Relaxed structures from a DFT study of Zn on Si's site next to a vacancy of Si in Si (Fd-3m)

They can include metastable forms and reference structures, such as a clean host or a free molecule. Learned potentials proposed many of the starting structures, and made any amorphous part.

A periodic cell (Si254Zn), relaxed in DD-r2SCAN (8.5% exact exchange):
255
Lattice="-10.8755 10.8755 10.8755 10.8755 -10.8755 10.8755 10.8755 10.8755 -10.8755" pbc="T T T"
Si 8.157 10.873 -8.159
Si 12.23 9.513 -6.798
Si 8.153 8.153 -5.44
Si 5.437 10.875 -5.437
Si 14.954 4.079 -4.076
Si 6.795 6.794 -4.081
Si 12.232 6.797 -4.08
Si 4.077 9.517 -4.077
Si 9.514 9.514 -4.08
Si 6.796 12.237 -4.076
Si 5.436 2.718 -2.719
Si 10.873 2.721 -2.718
Si 8.155 5.437 -2.719
Si 13.591 5.441 -2.715
Si 5.438 8.155 -2.718
Si 10.874 8.157 -2.718
Si 8.159 10.874 -2.715
Si 5.434 13.598 -2.719
Si 4.078 1.36 -1.359
Si 9.513 1.361 -1.359
Si 6.797 4.079 -1.358
Si 12.236 4.082 -1.356
Si 4.079 6.796 -1.359
Si 9.516 6.798 -1.358
Si 1.356 9.519 -1.358
Si 6.799 9.518 -1.356
Si 12.229 9.511 -1.351
Si 4.075 12.239 -1.361
Si 5.437 0.002 0.002
Si 10.875 -0.001 0
Si 2.72 2.72 0.002
Si 8.157 2.722 0.004
Si 13.595 2.717 0
Si 19.032 2.716 -0.003
Si 5.44 5.439 0.004
Si 10.872 5.443 0.006
Si 2.717 8.157 0
Si 8.161 8.155 0.006
Si 5.435 10.878 0
Si 2.714 13.614 -0.019
Si 5.434 16.315 -0.003
Si 2.714 19.035 -0.003
Si 1.357 12.246 1.35
Si 4.076 -1.36 1.359
Si 9.514 -1.358 1.36
Si 1.358 1.359 1.359
Si 6.798 1.363 1.363
Si 12.233 1.361 1.361
Si 17.674 1.357 1.357
Si 4.081 4.081 1.363
Si 9.519 4.085 1.364
Si 14.953 4.078 1.36
Si 1.36 6.797 1.36
Si 6.803 6.802 1.364
Si 12.238 6.814 1.363
Si -1.364 9.52 1.363
Si 4.078 9.516 1.361
Si 9.531 9.52 1.363
Si 6.796 12.236 1.36
Si 4.075 14.956 1.357
Si 1.353 17.672 1.355
Si 5.437 -2.718 2.721
Si 10.875 -2.72 2.719
Si 2.721 0.004 2.721
Si 8.157 0.003 2.722
Si 13.597 -0.002 2.716
Si -0.001 2.72 2.721
Si 5.456 2.739 2.723
Si 10.877 2.723 2.723
Si 16.313 2.717 2.717
Si -2.723 5.441 2.721
Si 2.72 5.439 2.722
Si 13.598 5.446 2.715
Si 8.208 5.49 2.722
Si -0.002 8.157 2.719
Si 5.44 8.159 2.723
Si 11.03 8.312 2.725
Si 2.716 10.879 2.716
Si 8.163 10.881 2.715
Si -0.006 13.596 2.715
Si 5.435 13.595 2.717
Si 2.715 16.315 2.717
Si -0.012 19.022 2.718
Si 9.614 6.896 4.048
Si 4.077 -4.079 4.078
Si 9.514 -4.076 4.081
Si 6.795 -1.356 4.082
Si 12.23 -1.357 4.083
Si 17.671 -1.362 4.076
Si -1.361 1.359 4.078
Si 4.088 1.37 4.08
Si 9.513 1.364 4.084
Si 14.952 1.361 4.079
Si 1.361 4.078 4.082
Si 6.829 4.111 4.08
Si 12.237 4.089 4.075
Si -1.359 6.797 4.081
Si 4.082 6.796 4.084
Si 1.36 9.513 4.083
Si 6.807 9.52 4.075
Si -1.364 12.233 4.075
Si 4.078 12.234 4.079
Si 1.356 14.953 4.076
Si -1.381 17.653 4.075
Si 5.438 -5.438 5.44
Si 10.874 -5.437 5.439
Si 2.718 -2.718 5.439
Si 8.153 -2.716 5.442
Si 13.594 -2.72 5.438
Si 0 0.001 5.439
Si 5.438 0.005 5.443
Si 10.864 0.001 5.449
Si -2.72 2.721 5.44
Si 2.723 2.72 5.443
Si 8.16 2.73 5.445
Si 13.59 2.722 5.436
Si 0.002 5.436 5.442
Si 5.448 5.442 5.445
Si 10.89 5.474 5.423
Si 2.719 8.146 5.449
Si -2.72 8.157 5.439
Si 8.191 8.173 5.423
Si -0.002 10.876 5.438
Si 5.44 10.872 5.436
Si -2.727 13.591 5.435
Si 2.717 13.595 5.438
Si -0.005 16.311 5.436
Si 12.265 6.896 6.699
Si 9.614 9.547 6.699
Si 9.516 -6.798 6.797
Si 6.795 -4.075 6.801
Si 12.232 -4.076 6.799
Si 4.075 -1.356 6.801
Si 9.495 -1.355 6.818
Si 1.362 1.357 6.801
Si 6.792 1.367 6.809
Si 12.229 1.364 6.8
Si -1.358 4.077 6.801
Si 4.084 4.074 6.809
Si 9.526 4.103 6.786
Si 14.949 4.085 6.794
Si -4.08 6.799 6.797
Si 1.363 6.777 6.818
Si 6.82 6.809 6.786
Si -1.359 9.514 6.799
Si 4.082 9.511 6.799
Si -4.085 12.237 6.793
Si 1.359 12.235 6.798
Si 6.803 12.232 6.794
Si -1.364 14.953 6.795
Si 13.591 5.49 8.105
Si 10.89 8.173 8.121
Si 8.208 10.873 8.105
Si 8.155 -5.437 8.158
Si 13.591 -5.441 8.154
Si 5.433 -2.715 8.164
Si 10.871 -2.716 8.159
Si 2.714 -0.003 8.168
Si 8.122 0.001 8.191
Si 13.59 0.003 8.156
Si 0.003 2.715 8.164
Si 5.425 2.707 8.182
Si 10.867 2.73 8.153
Si -2.719 5.437 8.158
Si 2.718 5.405 8.191
Si 8.157 5.44 8.156
Si 5.448 8.15 8.153
Si -5.444 8.155 8.152
Si 0.001 8.153 8.159
Si -2.723 10.874 8.154
Si 2.72 10.873 8.156
Si 5.44 13.592 8.156
Si 6.797 -6.798 9.516
Si 12.236 -6.8 9.513
Si 4.079 -4.073 9.522
Si 9.512 -4.075 9.518
Si -1.355 1.362 9.522
Si 9.504 1.367 9.521
Si -4.08 4.079 9.516
Si 6.794 4.076 9.519
Si 12.233 4.112 9.484
Si -6.802 6.801 9.51
Si -1.358 6.794 9.518
Si 4.084 6.786 9.521
Si 9.527 6.809 9.493
Si -4.083 9.518 9.513
Si 1.361 9.514 9.518
Si 6.829 9.516 9.484
Si 4.081 12.233 9.515
Si 6.743 -1.357 9.57
Si 4.061 1.344 9.553
Si 1.361 4.026 9.57
Si 5.436 -5.437 10.877
Si 10.873 -5.438 10.875
Si 2.715 -2.715 10.892
Si 8.149 -2.715 10.88
Si 0.002 -0.003 10.892
Si 10.87 0.005 10.875
Si -2.719 2.718 10.877
Si 8.131 2.707 10.888
Si 0.003 5.431 10.88
Si 5.425 5.414 10.888
Si 10.867 5.442 10.865
Si 8.16 8.15 10.865
Si -2.72 8.155 10.875
Si 2.723 8.152 10.875
Si -10.874 10.872 10.873
Si 5.456 10.872 10.856
Si 5.337 -0.031 10.976
Si 2.687 2.62 10.976
Si 9.513 -6.797 12.234
Si 6.791 -4.073 12.234
Si -1.355 4.073 12.234
Si 9.504 4.074 12.229
Si -4.079 6.796 12.234
Si 1.362 6.794 12.238
Si 6.792 6.786 12.229
Si 4.088 9.515 12.225
Si 9.513 9.511 12.231
Si 6.76 1.344 12.252
Si 4.061 4.042 12.252
Si 3.921 -1.353 12.392
Si 1.364 1.203 12.392
Si 5.42 -2.715 13.598
Si 8.145 -0.004 13.599
Si 5.337 2.62 13.626
Si 0.002 2.703 13.598
Si -2.717 5.435 13.597
Si 2.714 5.427 13.599
Si 8.122 5.405 13.594
Si 5.438 8.152 13.59
Zn 2.038 -0.679 14.275
Si 3.921 1.203 14.948
Si 6.793 -6.794 14.953
Si 4.074 -4.062 14.951
Si 6.788 -1.364 14.959
Si -1.344 1.357 14.951
Si 6.743 4.026 14.952
Si -4.076 4.075 14.953
Si 1.353 4.07 14.959
Si 4.075 6.794 14.951
Si 2.713 -2.564 16.158
Si 0.154 -0.005 16.159
Si 5.431 -5.432 16.316
Si 5.42 -0.003 16.311
Si -2.715 2.714 16.316
Si 2.715 2.703 16.31
Si 5.433 5.431 16.31
Si 4.074 -1.356 17.657
Si 1.362 1.357 17.657
Si 4.079 4.073 17.668
Si 2.723 0.005 19.025
Si -0.003 2.714 19.027
Si 1.362 -1.356 20.381
Si -1.356 1.356 20.385

A periodic cell (Si254Zn, charge -1, net moment 1 μB), relaxed in DD-r2SCAN (8.5% exact exchange):
255
Lattice="-10.8755 10.8755 10.8755 10.8755 -10.8755 10.8755 10.8755 10.8755 -10.8755" pbc="T T T"
Si 9.519 9.522 -9.515
Si 10.878 8.159 -8.156
Si 8.158 10.879 -8.153
Si 9.517 6.8 -6.794
Si 6.799 9.517 -6.793
Si 10.875 5.441 -5.432
Si 8.159 8.161 -5.431
Si 5.458 10.88 -5.417
Si 14.954 4.084 -4.074
Si 6.796 6.796 -4.079
Si 12.235 6.805 -4.069
Si 4.081 9.516 -4.078
Si 9.52 9.52 -4.066
Si 4.084 14.967 -4.083
Si 6.831 12.234 -4.043
Si 10.872 2.719 -2.719
Si 16.313 2.722 -2.717
Si 8.157 5.439 -2.718
Si 13.593 5.448 -2.71
Si 5.441 8.159 -2.718
Si 10.88 8.172 -2.702
Si 2.721 10.877 -2.719
Si 8.212 10.882 -2.66
Si 5.448 13.602 -2.716
Si 14.952 1.36 -1.358
Si 6.794 4.074 -1.366
Si 12.231 4.081 -1.357
Si 4.078 6.794 -1.364
Si 9.517 6.802 -1.357
Si 6.804 9.518 -1.354
Si 4.083 12.239 -1.361
Si 0.003 0.003 -0.003
Si 16.309 0.001 0.005
Si 2.718 2.717 -0.004
Si 8.154 2.718 -0.004
Si 13.594 2.722 0.002
Si 5.436 5.435 -0.002
Si 10.878 5.446 0.005
Si 2.717 8.154 -0.001
Si 8.158 8.159 0.004
Si -0.001 10.873 0
Si 5.441 10.879 0.002
Si 2.719 13.603 -0.008
Si 0.002 16.315 -0.001
Si 14.95 -1.362 1.362
Si 1.356 1.364 1.361
Si 6.795 1.356 1.356
Si 12.232 1.358 1.355
Si 17.671 1.363 1.363
Si 4.075 4.076 1.359
Si 9.515 4.079 1.357
Si 14.95 4.086 1.365
Si 1.356 6.796 1.361
Si 6.796 6.795 1.36
Si 12.224 6.819 1.366
Si -1.364 9.518 1.364
Si 4.078 9.516 1.358
Si 9.527 9.507 1.369
Si 1.36 12.238 1.357
Si 6.809 12.229 1.365
Si -1.357 14.956 1.358
Si 4.083 14.956 1.355
Si 1.363 17.675 1.357
Si 16.314 -2.72 2.722
Si 2.721 -0.005 2.718
Si 8.157 -0.004 2.716
Si 13.596 0.001 2.724
Si -0.012 2.73 2.721
Si 5.433 2.713 2.719
Si 10.878 2.722 2.717
Si 16.314 2.726 2.724
Si 2.715 5.435 2.722
Si 8.15 5.433 2.72
Si 13.589 5.455 2.716
Si -0.005 8.154 2.724
Si 5.435 8.155 2.72
Si 10.864 8.165 2.745
Si 2.717 10.873 2.722
Si 8.162 10.865 2.727
Si -0.001 13.594 2.721
Si 5.441 13.593 2.715
Si -2.719 16.315 2.719
Si 2.721 16.314 2.718
Si 4.081 -4.078 4.079
Si 1.359 -1.357 4.083
Si 6.798 -1.364 4.078
Si 12.234 -1.363 4.077
Si -1.361 1.365 4.086
Si 4.074 1.357 4.082
Si 9.519 1.359 4.074
Si 14.964 1.361 4.089
Si -4.084 4.092 4.088
Si 1.354 4.078 4.085
Si 6.791 4.073 4.078
Si 12.238 4.085 4.076
Si -1.371 6.8 4.087
Si 4.075 6.795 4.08
Si 9.509 6.79 4.081
Si 1.358 9.508 4.087
Si 6.795 9.513 4.081
Si -1.364 12.231 4.077
Si 4.079 12.237 4.078
Si 1.36 14.957 4.08
Si 2.722 -2.716 5.441
Si 8.159 -2.726 5.434
Si 13.597 -2.722 5.436
Si 0.003 0.006 5.446
Si 5.438 -0.003 5.44
Si 10.877 0 5.437
Si 2.715 2.716 5.446
Si 8.16 2.718 5.434
Si 13.599 2.725 5.438
Si 5.433 5.436 5.44
Si 10.875 5.442 5.437
Si -2.744 8.169 5.426
Si 8.153 8.153 5.442
Si 10.868 10.849 5.427
Si -0.005 10.871 5.44
Si 5.435 10.874 5.439
Si -2.727 13.593 5.433
Si 2.717 13.596 5.441
Si -2.714 2.728 5.452
Si -0.007 5.433 5.452
Si 2.714 8.141 5.454
Si -4.135 12.229 6.739
Si 6.796 -4.077 6.799
Si 12.235 -4.088 6.789
Si 4.074 -1.354 6.807
Si 9.516 -1.362 6.795
Si 1.363 1.356 6.816
Si 6.801 1.36 6.794
Si 12.238 1.362 6.795
Si -1.344 4.063 6.829
Si 4.077 4.078 6.803
Si 9.52 4.08 6.796
Si -4.081 6.799 6.795
Si 1.362 6.769 6.826
Si 6.794 6.796 6.799
Si 12.239 6.844 6.75
Si -1.371 9.508 6.794
Si 4.075 9.515 6.799
Si 9.51 9.514 6.803
Si 1.356 12.233 6.798
Si 6.798 12.235 6.798
Si -1.364 14.951 6.796
Si 13.593 -5.446 8.148
Si 13.59 5.466 8.129
Si -5.455 8.172 8.126
Si -2.754 10.876 8.122
Si -5.443 13.59 8.145
Si 8.157 -5.439 8.155
Si 5.435 -2.716 8.162
Si 10.875 -2.725 8.153
Si 2.727 0.006 8.181
Si 8.155 0 8.156
Si 0.023 2.704 8.206
Si 5.442 2.721 8.152
Si 10.878 2.72 8.155
Si -2.717 5.436 8.159
Si 2.714 5.391 8.204
Si 8.159 5.439 8.156
Si -0.007 8.143 8.162
Si 5.433 8.155 8.159
Si 10.876 8.157 8.152
Si 2.715 10.873 8.159
Si 8.151 10.875 8.161
Si 9.515 -9.513 9.515
Si 6.794 -6.79 9.52
Si 12.231 -6.8 9.513
Si 4.072 -4.061 9.533
Si 9.511 -4.077 9.519
Si 6.792 -1.355 9.521
Si 12.235 -1.361 9.513
Si 4.085 1.386 9.528
Si 9.518 1.361 9.515
Si -4.054 4.066 9.529
Si 6.799 4.082 9.513
Si 12.239 4.094 9.5
Si -6.791 6.802 9.502
Si -1.344 6.767 9.531
Si 4.077 6.793 9.517
Si 9.52 6.799 9.515
Si -4.084 9.507 9.502
Si 1.354 9.51 9.516
Si 6.792 9.517 9.52
Si -6.801 12.229 9.508
Si -1.381 12.231 9.496
Si 1.357 -1.339 9.553
Si -1.256 1.323 9.627
Si 1.416 3.982 9.613
Si 8.154 -8.152 10.877
Si 5.432 -5.426 10.88
Si 10.872 -5.438 10.875
Si 2.716 -2.682 10.896
Si 8.148 -2.714 10.878
Si 5.423 0.012 10.87
Si -2.683 2.702 10.892
Si 8.158 2.722 10.873
Si -5.428 5.435 10.867
Si 0.023 5.39 10.889
Si 5.444 5.445 10.873
Si -2.715 8.143 10.867
Si 2.715 8.15 10.879
Si -8.152 8.157 10.869
Si 8.161 8.162 10.876
Si -5.437 10.87 10.869
Si -0.011 10.874 10.865
Si 2.717 2.563 11.037
Si 0.15 0.014 11.071
Si 9.495 -6.777 12.24
Si 6.74 -4.019 12.242
Si 6.79 1.37 12.227
Si 4.088 4.07 12.21
Si -4.044 6.762 12.235
Si 1.363 6.78 12.239
Si 6.803 6.802 12.234
Si -6.787 9.505 12.234
Si -1.362 9.509 12.23
Si 3.924 -1.166 12.25
Si -1.254 3.967 12.269
Zn 2.039 0.678 12.917
Si 8.121 -5.402 13.594
Si 5.332 -2.608 13.561
Si 8.144 0.006 13.589
Si 0.154 2.525 13.579
Si 5.426 2.728 13.586
Si -2.662 5.378 13.588
Si 2.729 5.416 13.589
Si -5.417 8.136 13.59
Si 0.003 8.149 13.589
Si 1.36 -1.203 14.793
Si 3.927 1.345 14.759
Si 4.054 -4.031 14.941
Si 6.761 -1.342 14.938
Si 1.361 4.042 14.934
Si -1.355 6.785 14.95
Si 4.075 6.789 14.949
Si -1.345 1.347 14.96
Si -4.07 4.073 14.952
Si 6.795 4.076 14.95
Si 2.661 -2.623 16.216
Si 5.333 0.037 16.203
Si 5.421 -5.407 16.299
Si -2.715 2.714 16.308
Si 2.721 2.698 16.277
Si -5.434 5.437 16.311
Si 0.005 5.42 16.297
Si 5.436 5.433 16.311
Si 4.054 -1.345 17.623
Si 1.35 1.353 17.649
Si -1.358 4.075 17.668
Si 4.073 4.063 17.657
Si 2.714 0.003 19.014
Si 0.003 2.713 19.023
Si 1.363 -1.356 20.384

A periodic cell (Si254Zn, charge -2, net moment 2 μB), relaxed in DD-r2SCAN (8.5% exact exchange):
255
Lattice="-10.8755 10.8755 10.8755 10.8755 -10.8755 10.8755 10.8755 10.8755 -10.8755" pbc="T T T"
Si 9.516 9.517 -9.518
Si 10.882 8.163 -8.156
Si 8.156 10.877 -8.158
Si 9.527 6.806 -6.796
Si 6.798 9.515 -6.797
Si 10.882 5.443 -5.431
Si 8.162 8.159 -5.433
Si 9.519 4.079 -4.077
Si 14.951 4.093 -4.063
Si 6.799 6.796 -4.078
Si 12.238 6.802 -4.067
Si 9.524 9.514 -4.069
Si 6.787 12.236 -4.09
Si 10.882 2.725 -2.713
Si 16.318 2.724 -2.719
Si 2.722 5.433 -2.723
Si 8.163 5.442 -2.714
Si 13.605 5.465 -2.691
Si 5.439 8.156 -2.717
Si 10.897 8.169 -2.698
Si 8.144 10.878 -2.735
Si 5.435 13.598 -2.725
Si 2.715 16.297 -2.707
Si 9.527 1.36 -1.35
Si 14.955 1.364 -1.359
Si 6.799 4.078 -1.36
Si 12.238 4.089 -1.355
Si 4.076 6.795 -1.361
Si 9.527 6.801 -1.355
Si 6.801 9.515 -1.359
Si 4.079 12.234 -1.361
Si 9.501 12.227 -1.378
Si 1.357 14.941 -1.35
Si 10.882 0 0.007
Si 16.312 0 0
Si 2.717 2.718 -0.005
Si 8.162 2.723 0.003
Si 13.598 2.726 0.003
Si 5.439 5.439 0
Si 10.897 5.458 0.012
Si 2.717 8.156 0
Si 8.167 8.162 0.006
Si 5.441 10.876 0
Si 2.718 13.586 0.007
Si -0.005 16.306 0.003
Si 12.268 6.842 1.349
Si 4.077 -1.359 1.358
Si 9.516 -1.362 1.361
Si 14.952 -1.361 1.361
Si 1.354 1.363 1.358
Si 6.798 1.359 1.358
Si 12.239 1.363 1.362
Si 17.672 1.364 1.358
Si 4.076 4.077 1.358
Si 9.524 4.087 1.358
Si 14.952 4.095 1.361
Si 1.354 6.797 1.358
Si 6.801 6.797 1.359
Si 4.079 9.517 1.361
Si 9.538 9.516 1.36
Si 1.355 12.23 1.362
Si 6.804 12.233 1.361
Si 4.08 14.952 1.361
Si 1.359 17.671 1.358
Si 5.437 -2.719 2.72
Si 2.716 0.002 2.719
Si 8.156 -0.002 2.721
Si 13.591 -0.001 2.722
Si -0.009 2.726 2.716
Si 5.43 2.711 2.719
Si 10.876 2.723 2.722
Si 16.31 2.726 2.714
Si 2.716 5.438 2.718
Si 8.144 5.422 2.722
Si 13.593 5.459 2.72
Si 10.869 8.13 2.734
Si -0.009 8.159 2.714
Si 5.441 8.156 2.72
Si 2.719 10.878 2.722
Si 8.17 10.871 2.715
Si -0.005 13.593 2.722
Si 5.443 13.594 2.72
Si -2.704 16.325 2.722
Si 2.72 16.313 2.721
Si 12.265 9.454 4.048
Si 4.079 -4.079 4.083
Si 1.363 -1.357 4.083
Si 6.797 -1.362 4.083
Si 12.23 -1.362 4.083
Si -1.36 1.361 4.079
Si 4.075 1.355 4.083
Si 9.515 1.36 4.08
Si 14.95 1.363 4.074
Si 1.357 4.078 4.079
Si 6.787 4.066 4.08
Si 12.238 4.087 4.075
Si -1.372 6.802 4.075
Si 4.079 6.796 4.078
Si 9.501 6.778 4.071
Si 1.355 9.518 4.074
Si 6.804 9.517 4.077
Si -1.37 12.231 4.075
Si 4.079 12.239 4.083
Si -4.061 14.967 4.071
Si 1.358 14.954 4.08
Si 5.443 -5.438 5.444
Si 2.723 -2.717 5.446
Si 8.156 -2.725 5.444
Si 13.593 -2.725 5.438
Si 0.001 0.002 5.442
Si 5.434 -0.005 5.446
Si 10.867 -0.004 5.446
Si 16.306 0 5.43
Si -2.725 2.725 5.431
Si 2.715 2.717 5.442
Si 8.151 2.712 5.445
Si 13.591 2.723 5.436
Si -0.007 5.443 5.431
Si 5.434 5.431 5.442
Si 10.872 5.435 5.441
Si 13.579 8.13 5.444
Si -2.741 8.169 5.416
Si 2.718 8.163 5.43
Si 8.16 8.151 5.438
Si 10.911 10.831 5.402
Si -5.412 10.89 5.444
Si -0.005 10.878 5.436
Si 5.443 10.876 5.438
Si -2.718 13.597 5.441
Si 2.721 13.602 5.446
Si -5.433 16.309 5.438
Si 6.79 -4.072 6.811
Si 12.23 -4.087 6.795
Si 4.076 -1.358 6.814
Si 9.501 -1.358 6.812
Si 14.952 -1.362 6.796
Si 1.362 1.355 6.807
Si 6.792 1.355 6.809
Si 12.232 1.36 6.798
Si -1.361 4.079 6.794
Si 4.079 4.07 6.806
Si 9.514 4.074 6.799
Si 14.954 4.087 6.789
Si -4.083 6.801 6.786
Si 1.357 6.806 6.785
Si 6.797 6.795 6.798
Si 12.242 6.778 6.811
Si -1.369 9.514 6.789
Si 4.08 9.517 6.796
Si 9.526 9.52 6.787
Si -4.061 12.227 6.811
Si 1.358 12.236 6.798
Si 6.805 12.239 6.795
Si -2.724 5.442 8.149
Si 2.715 5.45 8.141
Si -5.444 8.162 8.146
Si 8.158 -5.44 8.155
Si 5.433 -2.715 8.183
Si 10.869 -2.725 8.157
Si 2.718 0 8.178
Si 8.128 -0.012 8.185
Si 13.592 -0.002 8.157
Si -0.003 2.721 8.155
Si 5.425 2.696 8.178
Si 10.868 2.712 8.162
Si 8.151 5.43 8.162
Si -0.005 8.159 8.15
Si 5.437 8.154 8.158
Si 10.875 8.151 8.152
Si -2.704 10.878 8.169
Si 2.72 10.877 8.157
Si 8.161 10.871 8.152
Si -5.433 13.594 8.152
Si 6.79 -6.784 9.523
Si 12.23 -6.8 9.508
Si 9.501 -4.072 9.523
Si 12.23 -1.362 9.516
Si 9.504 1.355 9.521
Si -4.078 4.078 9.514
Si 1.367 4.092 9.498
Si 6.792 4.067 9.521
Si -6.797 6.797 9.512
Si -1.36 6.796 9.514
Si 4.079 6.793 9.516
Si 9.515 6.795 9.515
Si -4.079 9.515 9.512
Si 1.359 9.515 9.515
Si 6.798 9.517 9.515
Si -6.799 12.233 9.509
Si 4.051 -4.022 9.573
Si 1.393 -1.371 9.562
Si 6.74 -1.333 9.573
Si 4.089 1.325 9.562
Si -0.007 0.014 10.85
Si 2.704 2.724 10.85
Si 8.156 -8.151 10.87
Si 5.433 -5.412 10.88
Si 10.869 -5.438 10.87
Si 8.13 -2.715 10.88
Si 10.867 -0.005 10.878
Si -2.715 2.718 10.871
Si 8.135 2.696 10.888
Si -5.439 5.439 10.874
Si -0.001 5.433 10.871
Si 5.431 5.426 10.882
Si -8.158 8.156 10.872
Si -2.721 8.156 10.874
Si 2.717 8.152 10.876
Si 8.155 8.154 10.876
Si -5.438 10.876 10.872
Si 2.82 -2.594 11.001
Si 5.312 -0.103 11.001
Si 9.501 -6.783 12.237
Si 9.499 -1.358 12.237
Si 1.39 1.328 12.173
Si 6.751 1.325 12.224
Si -1.35 4.067 12.24
Si 4.077 4.055 12.236
Si 9.507 4.07 12.234
Si -4.078 6.795 12.237
Si 1.36 6.789 12.236
Si 6.796 6.793 12.234
Si 6.74 -4.022 12.262
Si 5.312 -2.594 13.492
Si 8.128 -5.41 13.583
Zn 2.704 0.014 13.609
Si 8.134 0 13.595
Si 0.035 2.683 13.551
Si 5.463 2.724 13.609
Si -2.715 5.433 13.591
Si 2.722 5.424 13.591
Si -0.001 8.151 13.596
Si 5.437 8.152 13.596
Si 4.089 -4.033 14.92
Si 6.751 -1.371 14.92
Si -1.326 1.346 14.941
Si 4.14 1.328 14.923
Si 1.372 4.044 14.941
Si 6.792 -6.786 14.95
Si -4.071 4.075 14.958
Si -1.357 6.789 14.958
Si 4.077 6.789 14.953
Si 5.425 -5.417 16.291
Si -2.699 2.705 16.3
Si 2.762 2.683 16.278
Si 0.012 5.417 16.3
Si 1.372 1.346 17.639
Si 4.077 -1.359 17.65
Si -1.356 4.074 17.669
Si 4.073 4.067 17.662
Si 2.722 -0.004 19.019
Si 0.012 2.705 19.012
Si 1.36 -1.359 20.384
Si -1.357 1.363 20.384
Si -0.001 0.001 21.746
